Relaxed surfaces of SrNiO3 (P6322)

Miller indices refer to the conventional cell with roughly a = 5.7 Å, c = 4.9 Å. A slab's termination, or an adsorbate's site, needn't be the most stable one. Unless it was free, the lattice is the bulk crystal's, which may come from another functional.

A (21-30) slab (12 Ni, 36 O and 12 Sr atoms), relaxed in r2SCAN+U with the first 22 atoms held:
60
Lattice="4.8978 0 0 0 15.0532 0 0 0 26.5828" pbc="T T F"
O 2.449 6.446 11.433
O 0 13.983 11.425
Sr 1.224 8.602 11.739
O 2.449 0.268 11.888
O 2.449 4.038 11.897
Ni 1.224 5.376 12.36
Ni 3.673 5.376 12.36
O 0 6.714 12.824
O 0 10.485 12.832
Sr 3.673 2.15 12.981
O 0 4.306 13.287
O 2.449 11.822 13.296
Sr 1.224 13.978 13.602
O 2.449 5.644 13.75
O 2.449 9.415 13.759
Ni 1.224 10.752 14.223
Ni 3.673 10.752 14.223
O 0 0.808 14.695
O 0 12.09 14.686
Sr 3.673 7.527 14.843
O 0 9.682 15.149
O 2.449 2.145 15.158
O 2.843 4.304 8.347
O 4.185 4.285 8.256
O 4.136 8.66 8.296
Sr 1.01 12.748 8.501
O 4.147 11.086 8.806
Ni 0.484 9.7 8.987
Ni 2.897 9.714 9.011
O 0.02 14.83 9.117
Sr 3.499 6.504 9.234
O 1.698 8.348 9.271
O 2.445 1.117 9.624
Sr 1.096 3.153 9.764
O 1.671 10.739 9.928
O 2.471 13.758 10.014
Ni 1.235 0.037 10.508
Ni 3.682 0.043 10.482
O 0.01 1.356 10.99
O 0.001 5.14 10.96
Sr 3.621 11.906 11.183
Sr 1.172 4.222 15.399
O 2.45 10.988 15.623
O 2.459 14.773 15.593
Ni 1.233 1.032 16.101
Ni 3.684 1.038 16.075
O 0.022 2.37 16.569
O 4.12 5.389 16.655
Sr 3.545 12.976 16.819
O 4.894 15.012 16.959
O 4.147 7.78 17.312
Sr 1.05 9.625 17.349
O 2.469 1.298 17.466
Ni 0.448 6.415 17.572
Ni 2.933 6.429 17.596
O 1.698 5.043 17.777
Sr 3.459 3.381 18.082
O 0.394 11.824 18.236
O 1.687 7.468 18.287
O 1.736 11.843 18.327

A (10-11) slab (12 Ni, 36 O and 12 Sr atoms), relaxed in r2SCAN+U with the first 22 atoms held:
60
Lattice="7.5073 0 0 3.1954 10.5305 0 0 0 25.821" pbc="T T F"
O 7.486 4.609 11.174
O 5.33 9.875 11.174
O 0.525 0.98 12.038
Ni 2.397 0.981 12.042
O 4.268 0.983 12.046
O 2.112 6.248 12.046
O 5.876 6.245 12.038
Ni 7.748 6.247 12.042
Sr 3.994 4.71 12.621
Sr 9.346 9.975 12.621
O 2.659 2.619 12.911
O 8.01 7.884 12.911
Sr 7.748 3.173 13.2
Sr 5.592 8.438 13.2
O 2.659 0.324 13.775
Ni 3.994 1.636 13.779
O 5.33 2.947 13.783
O 8.01 5.589 13.775
Ni 9.346 6.901 13.779
O 3.174 8.212 13.783
O 5.33 0.653 14.647
O 3.174 5.918 14.647
O 4.341 3.311 7.835
O 6.368 4.892 8.601
O 8.16 9.979 8.582
O 4.196 10.148 8.578
Ni 4.471 4.815 8.673
O 2.673 4.98 8.725
Ni 9.865 10.205 8.704
Sr 8.352 3.502 9.059
Sr 6.118 8.661 9.137
O 6.999 1.317 9.415
O 4.801 6.586 9.45
Sr 4.525 1.775 9.641
Sr 2.416 7.054 9.789
Ni 0.819 0.323 10.311
O 2.118 1.635 10.294
O 4.815 4.258 10.339
Ni 6.142 5.587 10.292
O 7.477 6.905 10.295
O 10.183 9.511 10.335
O 3.733 2.3 15.524
Ni 5.599 2.299 15.528
O 7.478 2.269 15.482
Ni 3.427 7.532 15.51
O 5.321 7.509 15.485
O 9.079 7.562 15.526
Sr 7.224 5.933 16.037
Sr 1.937 0.724 16.18
O 5.857 3.942 16.372
O 3.685 9.188 16.389
Sr 3.38 4.472 16.739
Sr 8.775 9.824 16.709
Ni 7.333 2.913 17.145
O 8.522 4.271 17.076
Ni 5.061 8.239 17.115
O 5.922 1.642 17.223
O 3.783 6.919 17.243
O 6.432 9.28 17.243
O 0.969 1.929 17.99

A (10-11) slab (12 Ni, 36 O and 12 Sr atoms), relaxed in r2SCAN+U with the first 22 atoms held:
60
Lattice="5.6896 0 0 0 13.8949 0 0 0 25.821" pbc="T T F"
O 1.416 1.726 11.174
O 4.26 8.674 11.174
O 4.982 0.857 12.038
Ni 0 2.59 12.042
O 0.708 4.322 12.046
O 2.137 7.804 12.038
Ni 2.845 9.537 12.042
O 3.553 11.27 12.046
Sr 2.845 5.481 12.621
Sr 0 12.428 12.621
O 4.274 3.453 12.911
O 1.429 10.4 12.911
Sr 2.845 1.425 13.2
Sr 0 8.372 13.2
O 0.708 2.583 13.775
Ni 0 4.316 13.779
O 4.982 6.049 13.783
O 3.553 9.531 13.775
Ni 2.845 11.264 13.779
O 2.137 12.996 13.783
O 1.416 5.179 14.647
O 4.26 12.127 14.647
O 1.443 12.341 7.786
O 0.687 0.855 8.586
O 2.282 4.374 8.599
O 3.573 7.7 8.583
Ni 2.822 6.02 8.718
Ni 0.101 12.949 8.673
O 5.084 11.294 8.789
Sr 2.805 1.942 9.107
Sr 5.645 9.052 9.103
O 1.414 6.938 9.45
O 4.273 13.879 9.464
Sr 2.915 11.846 9.645
Sr 0.096 4.826 9.778
Ni 5.68 0.871 10.294
O 4.953 2.597 10.296
O 3.636 6.05 10.338
Ni 2.868 7.808 10.316
O 2.145 9.51 10.298
O 0.751 13.072 10.334
O 3.595 0.782 15.487
O 4.989 4.343 15.523
Ni 0.024 6.045 15.505
O 0.791 7.803 15.483
O 2.108 11.256 15.525
Ni 2.835 12.982 15.528
Sr 2.941 9.028 16.043
Sr 0.07 2.007 16.176
O 4.259 6.915 16.371
O 1.428 13.869 16.357
Sr 2.8 4.801 16.718
Sr 5.65 11.911 16.714
O 2.239 2.559 17.032
Ni 2.946 0.904 17.148
Ni 5.667 7.833 17.103
O 0.728 6.153 17.238
O 5.127 9.479 17.222
O 3.531 12.998 17.235
O 4.288 1.512 18.035

A (11-20) slab (8 Ni, 24 O and 8 Sr atoms), relaxed in r2SCAN+U with the first 12 atoms held:
40
Lattice="4.8978 0 0 0 9.8546 0 0 0 26.7791" pbc="T T F"
O 0 3.701 11.96
O 0 6.153 11.96
O 0 0 12.682
O 2.449 4.927 12.668
O 2.449 1.226 13.39
O 2.449 8.629 13.39
Ni 1.224 0 14.097
Ni 3.673 0 14.097
Sr 1.224 3.285 14.097
Sr 3.673 6.57 14.097
O 0 1.226 14.805
O 0 8.629 14.805
O 1.469 8.436 8.64
O 3.923 1.356 8.678
Sr 3.741 6.913 8.845
Ni 0.235 9.809 8.783
Ni 2.679 9.84 8.778
Sr 0.956 2.914 8.946
O 4.892 4.963 9.78
O 3.899 8.909 9.942
O 1.451 0.877 9.956
O 2.468 3.711 10.553
O 2.435 6.169 10.594
Sr 3.617 1.511 11.312
Ni 1.225 4.944 11.273
Ni 3.672 4.927 11.274
Sr 1.259 8.328 11.294
O 3.939 4.191 15.325
O 1.488 5.702 15.355
O 2.437 0.004 15.5
O 1.516 3.482 16.562
Ni 0.267 4.917 16.609
Ni 2.718 4.934 16.609
O 3.952 6.356 16.59
Sr 3.613 1.973 16.807
Sr 1.266 7.88 16.858
O 3.941 4.21 17.766
O 1.491 5.615 17.781
O 4.501 9.618 17.91
O 3.211 9.52 18.02

A (10-10) slab (6 Ni, 18 O and 6 Sr atoms), relaxed in r2SCAN+U with the first 10 atoms held:
30
Lattice="4.8978 0 0 0 5.6896 0 0 0 28.5395" pbc="T T F"
Sr 1.224 0 12.627
O 0 2.137 13.044
O 2.449 3.553 13.044
O 2.449 1.429 14.27
Ni 1.224 2.845 14.27
Ni 3.673 2.845 14.27
O 0 4.26 14.27
O 0 2.137 15.496
O 2.449 3.553 15.496
Sr 3.673 0 15.912
Sr 1.224 2.845 7.907
O 2.44 0.725 8.114
O 0.009 4.964 8.114
Ni 1.224 0 9.334
Ni 3.673 0 9.308
O 4.892 1.42 9.338
O 2.455 4.27 9.338
O 2.452 0.722 10.56
O 4.895 4.967 10.56
Sr 3.673 2.845 11.009
Sr 1.224 2.845 17.53
O 2.446 0.722 17.98
O 0.003 4.967 17.98
Ni 1.224 0 19.231
Ni 3.673 0 19.206
O 0.006 1.42 19.201
O 2.443 4.27 19.201
O 2.458 0.725 20.425
O 4.889 4.964 20.425
Sr 3.673 2.845 20.632

A (11-22) slab (12 Ni, 36 O and 12 Sr atoms), relaxed in r2SCAN+U with the first 20 atoms held:
60
Lattice="7.5073 0 0 0 9.8546 0 0 0 25.6121" pbc="T T F"
O 2.659 1.226 11.412
O 2.659 8.629 11.412
Ni 3.994 0 11.878
Sr 0.241 1.642 11.878
Sr 3.994 3.285 11.878
Ni 0.241 4.927 11.878
O 2.112 4.927 11.882
O 5.876 4.927 11.874
O 5.33 1.226 12.344
O 5.33 8.629 12.344
O 0.503 3.701 13.268
O 0.503 6.153 13.268
O 3.72 0 13.73
Ni 5.592 0 13.734
O 7.464 0 13.738
Ni 1.838 4.927 13.734
Sr 5.592 6.57 13.734
Sr 1.838 8.212 13.734
O 3.174 3.701 14.2
O 3.174 6.153 14.2
O 7.238 1.648 7.559
O 2.875 5.014 8.031
O 6.601 9.167 7.96
Sr 4.95 1.16 8.095
Ni 0.603 0.241 8.234
Sr 0.998 3.45 8.244
O 6.389 4.845 8.179
Ni 4.556 4.858 8.294
O 2.242 1.276 8.59
O 1.851 8.706 8.644
O 4.857 3.567 9.497
O 4.804 6.062 9.588
Sr 2.368 6.681 9.906
Ni 2.369 0.041 9.983
O 0.488 0.192 10.016
Ni 6.19 4.855 10.026
Sr 6.207 8.145 10.014
O 4.251 9.786 10.023
O 7.505 6.093 10.441
O 0 3.673 10.5
O 5.832 8.6 15.112
O 5.834 1.166 15.172
Sr 7.133 3.218 15.598
O 1.582 4.859 15.589
Ni 3.464 4.968 15.629
O 5.344 5.119 15.596
Ni 7.15 9.782 15.586
Sr 3.465 1.753 15.706
O 1.028 1.134 16.024
O 0.975 8.494 16.115
O 3.981 3.778 16.968
O 3.591 6.203 17.022
Ni 1.276 9.785 17.318
Ni 5.23 5.169 17.378
Sr 4.834 8.378 17.368
O 6.951 9.772 17.433
Sr 0.882 6.088 17.517
O 2.957 0.086 17.582
O 6.739 4.24 17.652
O 6.102 6.575 18.053

A (10-11) slab (6 Ni, 18 O and 6 Sr atoms), relaxed in r2SCAN+U with the first 10 atoms held:
30
Lattice="5.6896 0 0 2.8448 6.9475 0 0 0 24.9567" pbc="T T F"
O 1.416 1.726 11.174
O 4.982 0.857 12.038
Ni 5.69 2.59 12.042
O 6.397 4.322 12.046
Sr 2.845 5.481 12.621
O 4.274 3.453 12.911
Sr 2.845 1.425 13.2
O 6.397 2.583 13.775
Ni 5.69 4.316 13.779
O 4.982 6.049 13.783
O 4.24 5.296 7.799
O 0.717 0.825 8.603
Ni 2.943 5.998 8.696
O 2.271 4.326 8.784
Sr 2.844 2 9.061
O 7.135 6.913 9.474
Sr 5.765 4.861 9.632
Ni 5.697 0.862 10.304
O 4.973 2.579 10.319
O 3.608 6.101 10.351
O 7.106 5.179 14.679
O 3.598 0.843 15.497
O 4.966 4.32 15.55
Ni 5.684 6.04 15.524
Sr 5.759 2.018 16.01
O 4.206 6.874 16.38
Sr 2.749 4.844 16.687
Ni 2.79 0.87 17.137
O 2.209 2.516 17.239
O 6.39 6.138 17.267

A (30-32) slab (16 Ni, 48 O and 16 Sr atoms), relaxed in r2SCAN+U with the first 34 atoms held:
80
Lattice="5.6896 0 0 0 17.6922 0 0 0 27.3307" pbc="T T F"
O 4.982 1.351 11.446
O 3.553 10.197 11.446
O 4.274 4.068 11.792
O 4.26 12.914 11.792
O 4.982 6.784 12.138
O 3.553 15.631 12.138
Sr 2.845 2.136 12.474
Ni 0 5.085 12.474
Ni 2.845 13.931 12.474
Sr 0 16.879 12.474
O 0.708 3.385 12.81
O 2.137 12.231 12.81
O 1.416 6.102 13.156
O 1.429 14.948 13.156
O 0.708 8.818 13.502
O 2.137 17.664 13.502
Ni 0 7.118 13.838
Sr 2.845 10.067 13.838
Sr 0 13.016 13.838
Ni 2.845 15.965 13.838
O 4.982 5.419 14.174
O 3.553 14.265 14.174
O 4.274 8.135 14.52
O 4.26 16.982 14.52
O 3.553 2.006 14.866
O 4.982 10.852 14.866
Ni 2.845 0.306 15.202
Sr 0 3.255 15.202
Sr 2.845 6.204 15.202
Ni 0 9.152 15.202
O 0.708 7.453 15.539
O 2.137 16.299 15.539
O 1.429 1.323 15.884
O 1.416 10.169 15.884
O 1.513 15.902 7.746
O 0.675 0.679 8.062
Sr 2.871 1.659 8.494
Ni 0.163 16.625 8.54
O 5.223 14.989 8.948
O 4.218 8.951 9.112
O 4.324 17.6 9.183
O 4.928 2.676 9.424
O 3.545 11.534 9.433
Sr 5.681 12.762 9.684
Sr 2.971 15.607 9.664
Ni 0.017 1.031 9.76
Ni 2.905 9.81 9.838
O 0.882 17.079 10.116
O 2.217 8.188 10.218
O 1.43 2.084 10.392
O 1.423 10.864 10.444
O 0.696 4.766 10.795
O 2.122 13.571 10.79
Sr 0.048 8.89 11.013
Ni 5.68 3.075 11.083
Sr 2.821 6.019 11.057
Ni 2.839 11.89 11.103
O 2.14 4.041 16.238
O 0.785 12.894 16.198
Sr 2.937 14.18 16.474
Sr 5.647 17.07 16.518
Ni 2.84 2.318 16.59
Ni 0.011 11.192 16.565
O 3.555 0.637 16.895
O 4.976 9.518 16.936
O 4.234 12.19 17.242
O 4.267 3.352 17.267
O 3.669 6.096 17.553
O 5.103 14.889 17.577
Sr 0.102 7.386 17.846
Ni 5.663 13.253 17.796
Ni 2.86 4.38 17.923
Sr 2.771 10.259 17.921
O 2.123 2.719 18.282
O 0.72 11.626 18.255
O 1.394 5.401 18.582
O 2.27 8.093 18.933
Ni 2.853 6.457 19.147
Sr 5.663 3.573 19.152
O 3.591 4.827 19.616

A (20-21) slab (20 Ni, 60 O and 20 Sr atoms), relaxed in r2SCAN+U with the first 34 atoms held:
100
Lattice="5.6896 0 0 0 21.9302 0 0 0 26.4045" pbc="T T F"
Ni 0 5.469 11.552
Ni 2.845 16.434 11.552
Sr 2.845 2.544 11.918
Sr 0 13.509 11.918
O 0.708 3.825 12.097
O 1.416 6.563 12.102
O 0.708 9.302 12.107
O 3.553 14.79 12.097
O 4.26 17.528 12.102
O 3.553 20.267 12.107
Sr 2.845 10.583 12.285
Sr 0 21.548 12.285
Ni 0 7.657 12.652
Ni 2.845 18.622 12.652
O 2.137 0.525 13.207
O 4.982 6.012 13.197
O 4.274 8.751 13.202
O 4.982 11.49 13.207
O 2.137 16.977 13.197
O 1.429 19.716 13.202
Ni 0 9.845 13.752
Ni 2.845 20.81 13.752
Sr 2.845 6.919 14.119
Sr 0 17.884 14.119
O 3.553 2.712 14.308
O 0.708 8.2 14.298
O 1.416 10.939 14.303
O 0.708 13.677 14.308
O 3.553 19.165 14.298
O 4.26 21.904 14.303
Sr 0 3.993 14.486
Sr 2.845 14.958 14.486
Ni 2.845 1.067 14.853
Ni 0 12.033 14.853
O 0.429 0.672 7.745
O 3.598 11.406 7.736
O 1.802 20.507 7.668
Sr 5.687 12.686 8.031
Sr 2.794 1.172 8.124
Ni 2.869 9.845 8.419
Ni 0.306 20.879 8.487
O 2.324 8.248 8.817
O 2.135 13.65 8.798
O 1.43 10.937 8.851
O 4.729 2.641 8.974
O 5.461 19.263 9.038
O 4.421 21.749 9.249
Ni 2.884 12.06 9.364
Ni 5.684 1.153 9.464
Sr 3.061 19.845 9.65
O 1.385 2.346 9.789
Sr 0.12 9.015 9.814
O 0.628 4.972 9.895
O 3.703 10.405 9.936
O 4.288 13.165 9.872
O 3.554 15.907 9.914
O 1.127 21.617 9.905
Sr 2.797 6.124 10.086
Sr 0.008 17.179 10.109
Ni 2.851 14.271 10.421
Ni 5.644 3.331 10.454
O 4.948 7.11 11.005
O 2.161 12.603 10.994
O 1.435 15.33 10.979
O 2.121 18.056 11.031
O 4.243 4.4 11.071
O 5.105 1.691 11.167
O 2.26 4.846 15.238
O 1.398 2.137 15.333
O 4.966 10.411 15.373
O 4.28 13.137 15.425
O 5.006 15.864 15.41
O 2.103 21.358 15.399
Ni 2.8 3.206 15.95
Ni 0.006 14.197 15.983
Sr 5.642 0.413 16.319
Sr 2.853 11.288 16.295
O 3.473 1.565 16.51
O 3.972 6.85 16.499
O 0.709 12.56 16.49
O 1.443 15.302 16.532
O 0.859 18.062 16.469
O 4.23 4.19 16.615
Sr 2.965 19.452 16.591
Sr 0.216 8.622 16.754
Ni 2.84 5.384 16.94
Ni 0.04 16.407 17.04
O 1.577 6.718 17.155
O 1.885 3.896 17.43
O 2.616 9.204 17.367
O 4.98 14.817 17.607
O 4.275 17.53 17.554
O 5.169 20.219 17.587
Ni 3.151 7.588 17.918
Ni 0.024 18.622 17.986
Sr 5.638 5.364 18.28
Sr 2.842 15.781 18.373
O 3.274 5.864 18.66
O 4.647 7.96 18.737
O 0.754 17.061 18.668

A (20-21) slab (10 Ni, 30 O and 10 Sr atoms), relaxed in r2SCAN+U with the first 17 atoms held:
50
Lattice="5.6896 0 0 2.8448 10.9651 0 0 0 26.3994" pbc="T T F"
Ni 5.69 5.469 11.552
Sr 2.845 2.544 11.918
O 6.397 3.825 12.097
O 7.105 6.563 12.102
O 6.397 9.302 12.107
Sr 2.845 10.583 12.285
Ni 5.69 7.657 12.652
O 2.137 0.525 13.207
O 4.982 6.012 13.197
O 4.274 8.751 13.202
Ni 5.69 9.845 13.752
Sr 2.845 6.919 14.119
O 3.553 2.712 14.308
O 6.397 8.2 14.298
O 7.105 10.939 14.303
Sr 5.69 3.993 14.486
Ni 2.845 1.067 14.853
O 4.656 9.56 7.685
O 0.427 0.661 7.765
Sr 2.802 1.158 8.12
Ni 3.161 9.9 8.511
O 4.732 2.627 8.986
O 2.628 8.29 9.053
O 7.273 10.771 9.274
Ni 5.69 1.144 9.482
Sr 5.914 8.847 9.654
O 1.391 2.34 9.795
O 6.314 4.978 9.897
O 3.982 10.645 9.925
Sr 2.845 6.13 10.058
Ni 5.649 3.33 10.458
O 4.948 7.095 11.043
O 4.247 4.391 11.08
O 5.112 1.692 11.183
O 1.432 2.16 15.44
O 2.141 4.901 15.432
O 4.969 10.395 15.415
Ni 2.848 3.234 15.988
Sr 5.652 0.316 16.276
O 3.567 1.606 16.49
O 4.279 4.346 16.522
O 3.68 7.103 16.473
Sr 5.807 8.437 16.589
Ni 2.876 5.445 17.054
O 2.145 3.843 17.624
O 7.107 6.549 17.588
O 7.985 9.253 17.605
Ni 2.867 7.657 18.009
Sr 5.68 4.798 18.36
O 3.612 6.099 18.677
